Relaxed structures: Pm-3n Cr3Si(110) on I4/mcm CuAl2(211)

4 cells of Cr3Si(110) on 3 of CuAl2(211), with [1-11] along [01-1]; the film is strained by −0.8% and −1.4% in the plane and +0.7% along its normal. The learned potential PET-MAD placed the film on the substrate, for up to three pairs of terminations. DFT then relaxed up to 6 Å on each side of the interface, with the rest of the substrate held and the rest of the film rigid, and the same atoms of each slab alone.

The interface (60 Al, 96 Cr, 30 Cu and 32 Si atoms), relaxed in r2SCAN+rVV10:
218
Lattice="-1.3279 7.5546 0 -14.5982 0 0 0 0 38.4" pbc="T T F"
Cu -12.676 7.14 7.576
Cu -7.81 7.14 7.576
Cu -2.944 7.14 7.576
Al -13.785 3.017 7.948
Al -8.919 3.017 7.948
Al -4.053 3.017 7.948
Al -13.817 0.107 8.029
Al -8.95 0.107 8.029
Al -4.085 0.107 8.029
Al -11.629 5.007 8.136
Al -6.763 5.007 8.136
Al -1.897 5.007 8.136
Al -11.376 1.858 8.353
Al -6.51 1.858 8.353
Al -1.644 1.858 8.353
Cu -14.059 5.418 8.579
Cu -9.193 5.418 8.579
Cu -4.327 5.418 8.579
Cu -10.404 3.693 9.848
Cu -5.538 3.693 9.848
Cu -0.672 3.693 9.848
Al -12.885 7.131 10.071
Al -8.019 7.131 10.071
Al -3.153 7.131 10.071
Al -14.054 1.485 10.372
Al -9.188 1.485 10.372
Al -4.322 1.485 10.372
Al -12.857 4.081 10.49
Al -7.991 4.081 10.49
Al -3.125 4.081 10.49
Al -15.372 6.038 10.744
Al -10.506 6.038 10.744
Al -5.64 6.038 10.744
Cu -11.61 1.936 10.976
Cu -6.744 1.936 10.976
Cu -1.878 1.936 10.976
Cu -12.814 0.215 12.162
Cu -7.948 0.215 12.162
Cu -3.082 0.215 12.162
Al -10.39 3.683 12.376
Al -5.523 3.683 12.376
Al -0.657 3.683 12.376
Al -12.903 5.612 12.669
Al -8.037 5.612 12.669
Al -3.171 5.612 12.669
Al -10.396 0.647 12.775
Al -5.53 0.647 12.775
Al -0.664 0.647 12.775
Al -12.905 2.597 13.115
Al -8.043 2.584 13.132
Al -3.176 2.589 13.06
Cu -15.37 6.035 13.343
Cu -5.626 5.994 13.268
Cu -10.475 6.067 13.309
Cu -11.663 4.32 14.447
Al -3.236 0.256 14.526
Cu -6.773 4.24 14.534
Cu -1.933 4.224 14.491
Al -12.852 0.343 14.671
Al -8 0.349 14.782
Al -4.303 4.699 14.92
Al -0.596 2.094 14.955
Al -14.077 4.602 15.031
Al -5.641 2.061 15.065
Al -10.483 2.188 15.143
Al -9.23 4.715 15.082
Al -7.004 6.652 15.231
Al -11.755 6.855 15.354
Cu -3.174 2.517 15.651
Al -1.504 6.241 15.832
Cu -12.897 2.549 15.856
Cu -7.992 2.654 15.958
Al -1.869 0.313 16.694
Cu -4.354 0.658 16.732
Cu -13.809 6.498 16.703
Al -11.728 4.583 16.821
Cu -9.419 0.953 17.01
Al -5.868 4.323 16.96
Cu -3.106 4.767 17.184
Al -9.608 6.402 17.319
Al -1.497 2.81 17.417
Cu -7.135 6.475 17.602
Al -14.17 1.036 17.824
Al -7.038 1.139 17.808
Al -11.446 2.23 17.963
Al -8.221 4.346 17.973
Al -4.117 2.677 18.087
Al -15.152 4.984 18.082
Cu -11.911 6.632 18.129
Al -4.753 6.43 18.172
Cr -2.367 6.475 18.985
Cr -2.315 1.074 19.052
Cr -9.052 2.313 19.099
Cr -12.904 4.27 19.074
Cr -10.42 4.733 19.075
Cr -5.016 0.579 19.226
Cr -6.323 3.133 19.164
Cr -14.128 7.006 19.169
Cr -14.928 2.814 19.837
Cr -2.335 3.733 19.81
Cr -4.344 4.612 19.903
Cr -6.372 5.508 19.921
Cr -8.352 6.504 19.86
Cr -10.253 7.446 19.866
Cr -10.953 0.815 20.019
Cr -12.962 1.784 20.02
Cr -0.341 0.173 20.546
Cr -12.306 5.769 20.542
Cr -6.98 1.538 20.554
Cr -4.325 2.032 20.616
Cr -10.979 3.394 20.584
Cr -8.349 3.872 20.575
Cr -14.932 5.404 20.579
Cr -4.335 7.254 20.613
Si -1.984 1.823 21.398
Si -9.993 5.537 21.414
Si -2.656 5.609 21.379
Si -9.286 1.783 21.478
Si -13.298 3.717 21.453
Si -6.008 3.654 21.495
Si -13.956 7.439 21.529
Si -6.658 7.435 21.478
Cr -7.639 0.129 22.238
Cr -3.656 3.461 22.234
Cr -1.015 3.952 22.222
Cr -7.672 5.311 22.229
Cr -4.984 5.803 22.231
Cr -11.621 7.197 22.248
Cr -14.293 1.571 22.253
Cr -11.627 2.031 22.277
Cr -3.649 0.859 23.02
Cr -5.65 1.782 23.034
Cr -7.651 2.726 23.033
Cr -9.646 3.677 23.034
Cr -11.629 4.618 23.029
Cr -13.621 5.566 23.042
Cr -15.63 6.515 23.023
Cr -3.007 7.47 23.016
Cr -12.29 0.622 23.841
Cr -9.64 1.062 23.823
Cr -1.677 2.515 23.805
Cr -13.631 2.965 23.819
Cr -5.652 4.397 23.829
Cr -3.006 4.861 23.798
Cr -9.634 6.277 23.815
Cr -6.989 6.733 23.821
Si -14.616 0.847 24.633
Si -7.317 0.846 24.632
Si -11.299 2.735 24.632
Si -3.999 2.736 24.633
Si -15.28 4.624 24.632
Si -7.981 4.625 24.633
Si -11.962 6.513 24.633
Si -4.663 6.512 24.632
Cr -4.993 0.61 25.43
Cr -2.341 1.084 25.43
Cr -8.975 2.498 25.43
Cr -6.323 2.972 25.43
Cr -12.956 4.387 25.43
Cr -10.304 4.861 25.43
Cr -2.339 6.276 25.43
Cr -14.286 6.75 25.43
Cr -10.966 0.847 26.207
Cr -12.958 1.792 26.209
Cr -14.947 2.735 26.207
Cr -2.341 3.68 26.209
Cr -4.331 4.624 26.207
Cr -6.323 5.569 26.209
Cr -8.312 6.512 26.207
Cr -10.304 7.458 26.209
Cr -0.352 0.133 27.007
Cr -6.982 1.56 27.007
Cr -4.333 2.022 27.007
Cr -10.963 3.449 27.007
Cr -8.315 3.91 27.007
Cr -14.945 5.338 27.007
Cr -12.297 5.799 27.007
Cr -4.328 7.226 27.007
Si -9.31 1.788 27.793
Si -2.006 1.796 27.792
Si -13.291 3.677 27.793
Si -5.987 3.684 27.792
Si -9.969 5.573 27.792
Si -2.675 5.566 27.793
Si -13.95 7.461 27.792
Si -6.656 7.454 27.793
Cr -7.669 0.097 28.601
Cr -14.263 1.599 28.603
Cr -11.651 1.986 28.601
Cr -3.646 3.488 28.603
Cr -1.034 3.874 28.601
Cr -7.627 5.376 28.603
Cr -5.016 5.763 28.601
Cr -11.609 7.265 28.603
Cr -3.669 0.849 29.361
Cr -5.653 1.793 29.358
Cr -7.65 2.738 29.361
Cr -9.634 3.682 29.358
Cr -11.632 4.627 29.361
Cr -13.616 5.57 29.358
Cr -15.613 6.515 29.361
Cr -2.999 7.459 29.358
Cr -12.308 0.568 30.196
Cr -9.617 1.127 30.194
Cr -1.691 2.457 30.196
Cr -13.598 3.016 30.194
Cr -5.673 4.345 30.196
Cr -2.982 4.904 30.194
Cr -9.655 6.234 30.196
Cr -6.963 6.793 30.194
Si -7.318 0.833 30.892
Si -14.605 0.862 30.895
Si -11.299 2.722 30.892
Si -3.988 2.751 30.895
Si -15.281 4.61 30.892
Si -7.969 4.639 30.895
Si -11.951 6.528 30.895
Si -4.664 6.499 30.892

The strained slab of Pm-3n Cr3Si(110) alone (96 Cr and 32 Si atoms), relaxed in r2SCAN+rVV10:
128
Lattice="-1.3279 7.5546 0 -14.5982 0 0 0 0 25.6" pbc="T T F"
Cr -5.005 0.504 6.882
Cr -2.307 1.068 6.882
Cr -8.987 2.393 6.882
Cr -6.289 2.956 6.882
Cr -12.968 4.281 6.882
Cr -10.27 4.845 6.882
Cr -2.352 6.17 6.882
Cr -14.252 6.734 6.882
Cr -10.951 0.782 7.706
Cr -12.95 1.731 7.706
Cr -14.933 2.671 7.706
Cr -2.333 3.619 7.706
Cr -4.316 4.559 7.706
Cr -6.315 5.508 7.706
Cr -8.298 6.448 7.706
Cr -10.296 7.397 7.706
Cr -0.349 0.055 8.246
Cr -6.963 1.514 8.246
Cr -4.331 1.944 8.246
Cr -10.944 3.403 8.246
Cr -8.313 3.833 8.246
Cr -14.926 5.291 8.246
Cr -12.294 5.721 8.246
Cr -4.309 7.18 8.246
Si -9.291 1.743 9.221
Si -2.002 1.716 9.22
Si -13.273 3.632 9.221
Si -5.984 3.605 9.22
Si -9.965 5.494 9.22
Si -2.656 5.52 9.221
Si -13.947 7.382 9.22
Si -6.638 7.409 9.221
Cr -7.628 0.1 9.992
Cr -14.282 1.47 9.993
Cr -11.61 1.989 9.992
Cr -3.665 3.358 9.993
Cr -0.993 3.877 9.992
Cr -7.647 5.247 9.993
Cr -4.975 5.766 9.992
Cr -11.628 7.135 9.993
Cr -3.656 0.785 10.778
Cr -5.646 1.73 10.782
Cr -7.638 2.674 10.778
Cr -9.628 3.618 10.782
Cr -11.619 4.562 10.778
Cr -13.61 5.507 10.782
Cr -15.601 6.451 10.778
Cr -2.993 7.395 10.782
Cr -12.274 0.567 11.566
Cr -9.636 1.003 11.566
Cr -1.657 2.455 11.566
Cr -13.618 2.892 11.566
Cr -5.639 4.344 11.566
Cr -3.001 4.781 11.566
Cr -9.62 6.232 11.566
Cr -6.983 6.669 11.566
Si -14.604 0.785 12.382
Si -7.306 0.784 12.381
Si -11.287 2.673 12.381
Si -3.988 2.674 12.382
Si -15.269 4.562 12.381
Si -7.969 4.563 12.382
Si -11.951 6.451 12.382
Si -4.652 6.45 12.381
Cr -4.982 0.548 13.179
Cr -2.33 1.022 13.179
Cr -8.963 2.436 13.179
Cr -6.312 2.911 13.179
Cr -12.945 4.325 13.179
Cr -10.293 4.799 13.179
Cr -2.328 6.214 13.179
Cr -14.275 6.688 13.179
Cr -10.954 0.785 13.956
Cr -12.947 1.73 13.958
Cr -14.936 2.673 13.956
Cr -2.33 3.618 13.958
Cr -4.319 4.562 13.956
Cr -6.311 5.507 13.958
Cr -8.301 6.451 13.956
Cr -10.293 7.396 13.958
Cr -0.341 0.071 14.756
Cr -6.97 1.498 14.756
Cr -4.322 1.96 14.756
Cr -10.952 3.387 14.756
Cr -8.304 3.848 14.756
Cr -14.933 5.276 14.756
Cr -12.285 5.737 14.756
Cr -4.317 7.165 14.756
Si -9.299 1.727 15.542
Si -1.995 1.734 15.541
Si -13.28 3.615 15.542
Si -5.976 3.622 15.541
Si -9.958 5.511 15.541
Si -2.663 5.504 15.542
Si -13.939 7.4 15.541
Si -6.645 7.392 15.542
Cr -7.658 0.035 16.35
Cr -14.251 1.537 16.352
Cr -11.64 1.924 16.35
Cr -3.635 3.426 16.352
Cr -1.023 3.812 16.35
Cr -7.616 5.314 16.352
Cr -5.005 5.701 16.35
Cr -11.598 7.203 16.352
Cr -3.657 0.787 17.11
Cr -5.641 1.731 17.107
Cr -7.639 2.676 17.11
Cr -9.623 3.62 17.107
Cr -11.62 4.565 17.11
Cr -13.605 5.508 17.107
Cr -15.602 6.453 17.11
Cr -2.988 7.397 17.107
Cr -12.297 0.506 17.945
Cr -9.605 1.065 17.943
Cr -1.68 2.395 17.945
Cr -13.587 2.954 17.943
Cr -5.662 4.283 17.945
Cr -2.97 4.842 17.943
Cr -9.643 6.172 17.945
Cr -6.952 6.731 17.943
Si -14.593 0.8 18.644
Si -7.306 0.771 18.641
Si -11.288 2.66 18.641
Si -3.977 2.689 18.644
Si -15.269 4.548 18.641
Si -7.958 4.577 18.644
Si -4.653 6.437 18.641
Si -11.94 6.466 18.644

The interface (60 Al, 96 Cr, 30 Cu and 32 Si atoms), relaxed in r2SCAN+rVV10:
218
Lattice="-1.3279 7.5546 0 -14.5982 0 0 0 0 38.4" pbc="T T F"
Cu -12.676 7.14 7.299
Cu -7.81 7.14 7.299
Cu -2.944 7.14 7.299
Al -13.785 3.017 7.67
Al -8.919 3.017 7.67
Al -4.053 3.017 7.67
Al -13.817 0.107 7.751
Al -8.95 0.107 7.751
Al -4.085 0.107 7.751
Al -11.629 5.007 7.859
Al -6.763 5.007 7.859
Al -1.897 5.007 7.859
Al -11.376 1.858 8.075
Al -6.51 1.858 8.075
Al -1.644 1.858 8.075
Cu -14.059 5.418 8.301
Cu -9.193 5.418 8.301
Cu -4.327 5.418 8.301
Cu -10.404 3.693 9.57
Cu -5.538 3.693 9.57
Cu -0.672 3.693 9.57
Al -12.885 7.131 9.793
Al -8.019 7.131 9.793
Al -3.153 7.131 9.793
Al -14.054 1.485 10.094
Al -9.188 1.485 10.094
Al -4.322 1.485 10.094
Al -12.857 4.081 10.213
Al -7.991 4.081 10.213
Al -3.125 4.081 10.213
Al -15.372 6.038 10.466
Al -10.506 6.038 10.466
Al -5.64 6.038 10.466
Cu -11.61 1.936 10.698
Cu -6.744 1.936 10.698
Cu -1.878 1.936 10.698
Cu -12.814 0.215 11.884
Cu -7.948 0.215 11.884
Cu -3.082 0.215 11.884
Al -10.39 3.683 12.098
Al -5.523 3.683 12.098
Al -0.657 3.683 12.098
Al -12.903 5.612 12.391
Al -8.037 5.612 12.391
Al -3.171 5.612 12.391
Al -10.396 0.647 12.497
Al -5.53 0.647 12.497
Al -0.664 0.647 12.497
Al -12.89 2.613 12.781
Al -8.053 2.55 12.835
Al -3.185 2.551 12.843
Cu -5.62 6.013 12.924
Cu -15.36 6.049 13.013
Cu -10.469 6.07 13.09
Cu -6.843 4.256 14.176
Cu -11.645 4.386 14.234
Cu -1.957 4.322 14.258
Al -3.086 0.216 14.428
Al -12.709 0.253 14.371
Al -7.97 0.249 14.456
Al -0.802 2.262 14.639
Al -4.423 4.569 14.568
Al -10.359 2.244 14.66
Al -5.643 2.024 14.812
Al -14.13 4.821 14.756
Al -6.802 6.589 14.921
Al -9.175 4.81 14.953
Al -2.093 6.665 15.067
Cu -12.896 2.694 15.288
Al -11.807 6.707 15.332
Cu -7.976 2.537 15.431
Cu -3.32 2.521 15.432
Cu -14.216 0.938 16.161
Cu -4.437 0.578 16.633
Al -6.542 4.171 16.74
Cu -9.071 0.759 16.796
Al -2.15 4.29 16.775
Al -4.382 5.813 16.796
Al -11.486 1.49 16.918
Al -8.167 7.257 16.941
Al -12.965 4.652 17.109
Al -2.155 1.458 17.241
Al -10.356 5.513 17.415
Al -14.284 6.967 17.445
Al -9.017 3.28 17.488
Cu -2.14 6.917 17.581
Al -4.239 3.164 18.101
Cu -12.029 7.037 18.201
Al -14.526 1.657 18.392
Cu -8.043 5.322 18.363
Si -7.396 1.589 18.529
Si -11.4 3.362 18.585
Si -15.305 5.111 18.622
Si -4.772 7.243 18.638
Cr -5.709 0.045 19.231
Cr -5.724 4.972 19.188
Cr -3.138 5.399 19.193
Cr -12.296 1.162 19.345
Cr -9.735 1.695 19.263
Cr -1.84 3.099 19.251
Cr -9.704 7.009 19.286
Cr -13.596 3.711 19.412
Cr -1.692 0.566 20.053
Cr -3.735 1.542 20.116
Cr -5.742 2.449 20.131
Cr -7.713 3.434 20.064
Cr -9.707 4.361 20.067
Cr -11.673 5.295 20.118
Cr -13.655 6.212 20.128
Cr -15.651 7.146 20.068
Cr -10.355 0.307 20.785
Cr -3.739 4.086 20.775
Cr -7.709 6.029 20.761
Cr -5.073 6.412 20.834
Cr -7.722 0.789 20.857
Cr -14.334 2.218 20.853
Cr -11.689 2.65 20.882
Cr -1.098 4.524 20.884
Si -5.386 0.535 21.643
Si -9.363 2.45 21.62
Si -6.054 4.36 21.627
Si -10.011 6.236 21.649
Si -2.744 6.208 21.595
Si -12.683 0.551 21.673
Si -2.069 2.438 21.655
Si -13.344 4.334 21.702
Cr -3.061 0.312 22.447
Cr -8.365 4.584 22.44
Cr -0.411 0.779 22.457
Cr -7.045 2.221 22.463
Cr -4.401 2.683 22.451
Cr -11.017 4.101 22.474
Cr -15.02 5.978 22.464
Cr -12.341 6.463 22.457
Cr -9.039 0.566 23.241
Cr -11.012 1.5 23.244
Cr -2.411 4.335 23.238
Cr -4.382 5.274 23.231
Cr -6.385 6.223 23.239
Cr -8.363 7.173 23.239
Cr -13.018 2.443 23.256
Cr -15.009 3.377 23.254
Cr -5.05 1.278 24.017
Cr -2.402 1.73 24.027
Cr -9.026 3.171 24.014
Cr -6.382 3.627 24.019
Cr -13.01 5.056 24.036
Cr -10.36 5.514 24.026
Cr -2.399 6.933 24.009
Cr -14.345 7.4 24.033
Si -14.675 1.5 24.845
Si -7.375 1.501 24.846
Si -11.357 3.39 24.846
Si -4.058 3.389 24.845
Si -15.339 5.278 24.846
Si -8.04 5.278 24.845
Si -12.021 7.166 24.845
Si -4.722 7.167 24.846
Cr -12.351 1.264 25.644
Cr -9.699 1.738 25.643
Cr -1.734 3.152 25.644
Cr -13.681 3.626 25.643
Cr -5.716 5.041 25.644
Cr -3.064 5.515 25.643
Cr -9.697 6.93 25.644
Cr -7.046 7.404 25.643
Cr -1.739 0.558 26.429
Cr -3.723 1.5 26.426
Cr -5.721 2.447 26.429
Cr -7.704 3.388 26.426
Cr -9.702 4.336 26.429
Cr -11.686 5.277 26.426
Cr -13.684 6.224 26.429
Cr -15.668 7.166 26.426
Cr -10.353 0.335 27.188
Cr -7.704 0.799 27.234
Cr -14.334 2.223 27.188
Cr -11.686 2.688 27.234
Cr -3.717 4.112 27.188
Cr -1.069 4.577 27.234
Cr -7.699 6.001 27.188
Cr -5.051 6.465 27.234
Si -12.689 0.546 27.986
Si -5.379 0.569 27.975
Si -2.072 2.435 27.986
Si -9.36 2.457 27.975
Si -13.342 4.346 27.975
Si -6.054 4.323 27.986
Si -10.035 6.212 27.986
Si -2.725 6.235 27.975
Cr -3.05 0.342 28.948
Cr -0.431 0.746 28.85
Cr -7.032 2.231 28.948
Cr -4.413 2.634 28.85
Cr -11.013 4.119 28.948
Cr -8.394 4.523 28.85
Cr -14.995 6.008 28.948
Cr -12.376 6.412 28.85
Cr -9.073 0.568 29.522
Cr -10.989 1.47 29.525
Cr -13.055 2.456 29.522
Cr -14.971 3.359 29.525
Cr -2.438 4.345 29.522
Cr -4.354 5.247 29.525
Cr -6.42 6.234 29.522
Cr -8.336 7.136 29.525
Cr -5.061 1.31 30.285
Cr -9.042 3.199 30.285
Cr -13.024 5.088 30.285
Cr -2.407 6.976 30.285
Cr -12.938 0.023 30.362
Cr -2.321 1.912 30.362
Cr -6.302 3.8 30.362
Cr -10.284 5.689 30.362
Si -14.664 1.524 31.166
Si -4.047 3.412 31.166
Si -8.028 5.301 31.166
Si -12.01 7.19 31.166

The strained slab of Pm-3n Cr3Si(110) alone (96 Cr and 32 Si atoms), relaxed in r2SCAN+rVV10:
128
Lattice="-1.3279 7.5546 0 -14.5982 0 0 0 0 25.92" pbc="T T F"
Si -7.395 1.482 6.631
Si -11.376 3.371 6.631
Si -15.358 5.259 6.631
Si -4.741 7.148 6.631
Cr -5.658 0.006 7.416
Cr -9.639 1.894 7.416
Cr -13.62 3.783 7.416
Cr -3.004 5.671 7.416
Cr -12.391 1.251 7.451
Cr -1.773 3.139 7.451
Cr -5.755 5.028 7.451
Cr -9.736 6.916 7.451
Cr -1.795 0.554 8.25
Cr -5.777 2.442 8.25
Cr -9.758 4.331 8.25
Cr -3.706 1.453 8.252
Cr -7.688 3.342 8.252
Cr -11.669 5.231 8.252
Cr -13.74 6.22 8.25
Cr -15.651 7.119 8.252
Cr -10.369 0.336 8.797
Cr -14.351 2.225 8.797
Cr -3.734 4.113 8.797
Cr -7.715 6.002 8.797
Cr -7.752 0.726 8.941
Cr -11.733 2.615 8.941
Cr -1.116 4.503 8.941
Cr -5.098 6.392 8.941
Si -5.408 0.537 9.791
Si -12.698 0.557 9.793
Si -9.389 2.426 9.791
Si -2.081 2.446 9.793
Si -13.371 4.315 9.791
Si -6.063 4.335 9.793
Si -10.044 6.223 9.793
Si -2.754 6.203 9.791
Cr -3.083 0.307 10.592
Cr -0.418 0.799 10.556
Cr -7.064 2.196 10.592
Cr -4.4 2.687 10.556
Cr -11.046 4.084 10.592
Cr -8.381 4.576 10.556
Cr -15.027 5.973 10.592
Cr -12.363 6.465 10.556
Cr -9.055 0.553 11.362
Cr -11.037 1.49 11.361
Cr -13.036 2.441 11.362
Cr -15.018 3.379 11.361
Cr -2.42 4.33 11.362
Cr -4.401 5.268 11.361
Cr -6.401 6.219 11.362
Cr -8.383 7.156 11.361
Cr -5.059 1.285 12.145
Cr -9.041 3.174 12.145
Cr -13.022 5.062 12.145
Cr -2.406 6.951 12.145
Cr -2.419 1.722 12.15
Cr -6.4 3.611 12.15
Cr -10.382 5.499 12.15
Cr -14.364 7.388 12.15
Si -14.691 1.497 12.96
Si -7.391 1.498 12.961
Si -11.373 3.386 12.961
Si -4.074 3.385 12.96
Si -15.355 5.275 12.961
Si -8.056 5.274 12.96
Si -12.037 7.163 12.96
Si -4.738 7.164 12.961
Cr -12.367 1.26 13.758
Cr -9.715 1.734 13.757
Cr -1.75 3.149 13.758
Cr -13.697 3.623 13.757
Cr -5.732 5.038 13.758
Cr -3.08 5.512 13.757
Cr -9.713 6.926 13.758
Cr -7.062 7.4 13.757
Cr -1.755 0.555 14.543
Cr -3.739 1.496 14.541
Cr -5.737 2.444 14.543
Cr -7.72 3.385 14.541
Cr -9.718 4.332 14.543
Cr -11.702 5.274 14.541
Cr -13.7 6.221 14.543
Cr -15.684 7.162 14.541
Cr -10.368 0.331 15.302
Cr -7.72 0.796 15.349
Cr -14.35 2.22 15.302
Cr -11.702 2.685 15.349
Cr -3.733 4.109 15.302
Cr -1.085 4.573 15.349
Cr -7.715 5.997 15.302
Cr -5.067 6.462 15.349
Si -12.705 0.543 16.101
Si -5.395 0.565 16.09
Si -2.088 2.431 16.101
Si -9.376 2.454 16.09
Si -13.358 4.343 16.09
Si -6.07 4.32 16.101
Si -10.051 6.209 16.101
Si -2.741 6.231 16.09
Cr -0.447 0.742 16.965
Cr -4.429 2.631 16.965
Cr -8.41 4.52 16.965
Cr -12.392 6.408 16.965
Cr -3.066 0.338 17.062
Cr -7.048 2.227 17.062
Cr -11.029 4.116 17.062
Cr -15.011 6.004 17.062
Cr -9.089 0.564 17.637
Cr -11.005 1.467 17.639
Cr -13.071 2.453 17.637
Cr -14.987 3.355 17.639
Cr -2.454 4.342 17.637
Cr -4.37 5.244 17.639
Cr -6.436 6.23 17.637
Cr -8.352 7.133 17.639
Cr -5.077 1.307 18.4
Cr -9.058 3.196 18.4
Cr -13.04 5.084 18.4
Cr -2.423 6.973 18.4
Cr -12.954 0.02 18.477
Cr -2.337 1.908 18.477
Cr -6.318 3.797 18.477
Cr -10.3 5.686 18.477
Si -14.68 1.52 19.281
Si -4.063 3.409 19.281
Si -8.044 5.298 19.281
Si -12.026 7.186 19.281
